Relaxed structures: Fm-3m Pt(111) on R-3 MgTiO3(0001)

3 cells of Pt(111) on 1 of MgTiO3(0001), with [11-2] along [1-210]; the film is strained by +4.7% and +4.7% in the plane and −5.2% along its normal. The learned potential PET-MAD placed the film on the substrate, for up to three pairs of terminations. DFT then relaxed up to 6 Å on each side of the interface, with the rest of the substrate held and the rest of the film rigid, and the same atoms of each slab alone.

The interface (Mg8O24Pt18Ti8), relaxed in r2SCAN+rVV10:
58
Lattice="5.0446 0 0 -2.5223 4.3688 0 0 0 43.2" pbc="T T F"
Mg 2.52 4.367 6.764
O 1.862 0.048 7.093
O 4.069 1.589 7.093
O 1.63 2.729 7.095
Ti -0.003 2.912 7.917
Ti 2.519 1.456 8.426
O 0.848 1.59 9.291
O -1.569 2.838 9.29
O 0.72 4.308 9.29
Mg 0 0.001 10.242
Mg 0 2.913 10.784
O 1.538 0.084 11.707
O 4.203 1.29 11.707
O 1.826 2.995 11.707
Ti 2.522 1.456 12.509
Ti 0 0 13.123
O 3.364 0.166 13.925
O 0.984 1.372 13.925
O 3.219 2.83 13.925
Mg 0 2.913 14.821
Mg 2.522 1.456 15.413
O -0.697 1.538 16.309
O 1.538 2.996 16.309
O -0.842 4.203 16.309
Ti 0 0 17.111
Ti 0 2.913 17.725
O 0.697 1.374 18.527
O -1.68 3.078 18.527
O 0.984 4.285 18.527
Mg 2.522 1.456 19.427
Mg 5.044 0 20.012
O 1.818 0.063 20.938
O 4.079 1.544 20.938
O 1.666 2.764 20.938
Ti -0.002 2.912 21.822
Ti 2.519 1.456 22.285
O 0.881 1.625 23.137
O -1.559 2.789 23.14
O 0.667 4.322 23.143
Mg 2.518 4.367 23.692
Pt 3.169 0.006 25.688
Pt 0.908 1.597 25.693
Pt -1.585 2.758 25.691
Pt 0 0.013 27.769
Pt 2.526 1.474 27.908
Pt 0.004 2.932 27.921
Pt 1.654 0.028 29.98
Pt -0.822 1.449 29.98
Pt 1.706 2.957 29.983
Pt 3.365 0.017 32.106
Pt 0.842 1.473 32.106
Pt -1.68 2.929 32.106
Pt 0.003 0.019 34.235
Pt 2.525 1.475 34.235
Pt 0.002 2.932 34.235
Pt 1.685 0.022 36.395
Pt -0.838 1.478 36.395
Pt 1.685 2.934 36.395

The strained slab of Fm-3m Pt(111) alone (Pt18), relaxed in r2SCAN+rVV10:
18
Lattice="5.0446 0 0 -2.5223 4.3688 0 0 0 24" pbc="T T F"
Pt 0.824 1.447 6.674
Pt 3.346 2.903 6.674
Pt 0.824 4.359 6.674
Pt 5.034 0.003 8.834
Pt 2.512 1.459 8.834
Pt -0.011 2.915 8.834
Pt 1.675 0.011 10.948
Pt -0.847 1.467 10.948
Pt 1.675 2.923 10.948
Pt 3.355 0.008 13.07
Pt 0.833 1.465 13.07
Pt 3.355 2.921 13.07
Pt 5.038 0.011 15.199
Pt 2.515 1.467 15.199
Pt -0.007 2.923 15.199
Pt 1.675 0.013 17.359
Pt -0.847 1.469 17.359
Pt 1.676 2.926 17.359
